Relaxed crystal structures

Ti2NbIn2N2 (R3m), relaxed in r2SCAN:
{"group": "R3m", "cell": {"a": 3.065, "c": 37.133}, "sites": [["Ti", "3a", 0, 0, 0], ["N", "3a", 0, 0, 0.6964], ["Ti", "3a", 0, 0, 0.3957], ["N", "3a", 0, 0, 0.0949], ["Nb", "3a", 0, 0, 0.7968], ["In", "3a", 0, 0, 0.5293], ["In", "3a", 0, 0, 0.2689]]}

Ti2NbCd2N2 (R3m), relaxed in r2SCAN:
{"group": "R3m", "cell": {"a": 3.017, "c": 37.157}, "sites": [["Ti", "3a", 0, 0, 0], ["N", "3a", 0, 0, 0.6968], ["Ti", "3a", 0, 0, 0.3963], ["N", "3a", 0, 0, 0.0959], ["Nb", "3a", 0, 0, 0.7981], ["Cd", "3a", 0, 0, 0.5318], ["Cd", "3a", 0, 0, 0.2683]]}

TiNbWBi (P4/nmm), relaxed in r2SCAN:
{"group": "P4/nmm", "origin": 2, "cell": {"a": 3.292, "c": 15.112}, "sites": [["Bi", "2c", 0.25, 0.25, 0.1162], ["Ti", "2c", 0.25, 0.25, 0.7545], ["W", "2c", 0.25, 0.25, 0.3392], ["Nb", "2c", 0.25, 0.25, 0.5577]]}

TiNbWPb (P4/nmm), relaxed in r2SCAN:
{"group": "P4/nmm", "origin": 2, "cell": {"a": 3.252, "c": 15.302}, "sites": [["Pb", "2c", 0.25, 0.25, 0.1076], ["Ti", "2c", 0.25, 0.25, 0.7543], ["W", "2c", 0.25, 0.25, 0.3399], ["Nb", "2c", 0.25, 0.25, 0.5571]]}

TiNbReHg (P4/nmm), relaxed in r2SCAN:
{"group": "P4/nmm", "origin": 2, "cell": {"a": 3.172, "c": 13.948}, "sites": [["Hg", "2c", 0.25, 0.25, 0.0781], ["Ti", "2c", 0.25, 0.25, 0.7835], ["Re", "2c", 0.25, 0.25, 0.3237], ["Nb", "2c", 0.25, 0.25, 0.5643]]}

Ti4Nb4Re4Hg3 (I4/mmm), relaxed in r2SCAN:
{"group": "I4/mmm", "cell": {"a": 3.181, "c": 50.967}, "sites": [["Hg", "2a", 0, 0, 0], ["Ti", "4e", 0, 0, 0.4637], ["Re", "4e", 0, 0, 0.0656], ["Nb", "4e", 0, 0, 0.4039], ["Nb", "4e", 0, 0, 0.1314], ["Re", "4e", 0, 0, 0.3379], ["Ti", "4e", 0, 0, 0.1912], ["Hg", "4e", 0, 0, 0.2711]]}

Ti2Nb2Re2HgBi (Pmma), relaxed in r2SCAN:
{"group": "Pmma", "cell": {"a": 4.49, "b": 4.481, "c": 15.445}, "sites": [["Bi", "2e", 0.25, 0, 0.0991], ["Hg", "2f", 0.25, 0.5, 0.8749], ["Ti", "2e", 0.25, 0, 0.756], ["Ti", "2f", 0.25, 0.5, 0.2433], ["Re", "2e", 0.25, 0, 0.341], ["Re", "2f", 0.25, 0.5, 0.6593], ["Nb", "2e", 0.25, 0, 0.5584], ["Nb", "2f", 0.25, 0.5, 0.4416]]}

Ti2Nb2Re2HgBi (Cmcm), relaxed in r2SCAN:
{"group": "Cmcm", "cell": {"a": 4.5, "b": 29.958, "c": 4.501}, "sites": [["Bi", "4c", 0, 0.7981, 0.25], ["Hg", "4c", 0, 0.6953, 0.25], ["Ti", "4c", 0, 0.1318, 0.25], ["Ti", "4c", 0, 0.3682, 0.25], ["Re", "4c", 0, 0.9184, 0.25], ["Re", "4c", 0, 0.5819, 0.25], ["Nb", "4c", 0, 0.0301, 0.25], ["Nb", "4c", 0, 0.47, 0.25]]}

Ti2Nb2W2HgBi (Cmcm), relaxed in r2SCAN:
{"group": "Cmcm", "cell": {"a": 4.617, "b": 29.054, "c": 4.612}, "sites": [["Bi", "4c", 0, 0.8, 0.25], ["Hg", "4c", 0, 0.6945, 0.25], ["Ti", "4c", 0, 0.1339, 0.25], ["Ti", "4c", 0, 0.3661, 0.25], ["W", "4c", 0, 0.916, 0.25], ["W", "4c", 0, 0.5842, 0.25], ["Nb", "4c", 0, 0.0301, 0.25], ["Nb", "4c", 0, 0.4698, 0.25]]}

Ti4Nb4W4Tl3 (I4/mmm), relaxed in r2SCAN:
{"group": "I4/mmm", "cell": {"a": 3.25, "c": 52.328}, "sites": [["Tl", "2a", 0, 0, 0], ["Ti", "4e", 0, 0, 0.4641], ["W", "4e", 0, 0, 0.0635], ["Nb", "4e", 0, 0, 0.4064], ["Nb", "4e", 0, 0, 0.127], ["W", "4e", 0, 0, 0.3429], ["Ti", "4e", 0, 0, 0.185], ["Tl", "4e", 0, 0, 0.2771]]}

TiNbWPb (I4/mmm), relaxed in r2SCAN:
{"group": "I4/mmm", "cell": {"a": 3.259, "c": 29.91}, "sites": [["Pb", "4e", 0, 0, 0.0526], ["Ti", "4e", 0, 0, 0.3801], ["W", "4e", 0, 0, 0.1685], ["Nb", "4e", 0, 0, 0.2792]]}

Ti4Nb2Re4Hg3 (I4/mmm), relaxed in r2SCAN:
{"group": "I4/mmm", "cell": {"a": 3.183, "c": 43.591}, "sites": [["Hg", "2a", 0, 0, 0], ["Ti", "4e", 0, 0, 0.4576], ["Re", "4e", 0, 0, 0.0753], ["Nb", "4e", 0, 0, 0.3879], ["Re", "4e", 0, 0, 0.1492], ["Ti", "4e", 0, 0, 0.3183], ["Hg", "4e", 0, 0, 0.2257]]}

Ti4Nb2V2Re4Hg3 (Cmmm), relaxed in r2SCAN:
{"group": "Cmmm", "cell": {"a": 4.417, "b": 51.13, "c": 4.406}, "sites": [["Hg", "2a", 0, 0, 0], ["Hg", "2c", 0.5, 0, 0.5], ["Ti", "4i", 0, 0.4622, 0], ["Ti", "4j", 0, 0.0374, 0.5], ["Re", "4i", 0, 0.0673, 0], ["Re", "4j", 0, 0.4326, 0.5], ["V", "4i", 0, 0.4037, 0], ["Nb", "4j", 0, 0.0971, 0.5], ["V", "4i", 0, 0.13, 0], ["Nb", "4j", 0, 0.3706, 0.5], ["Re", "4i", 0, 0.3408, 0], ["Re", "4j", 0, 0.159, 0.5], ["Ti", "4i", 0, 0.1888, 0], ["Ti", "4j", 0, 0.3109, 0.5], ["Hg", "4i", 0, 0.2721, 0], ["Hg", "4j", 0, 0.2278, 0.5]]}
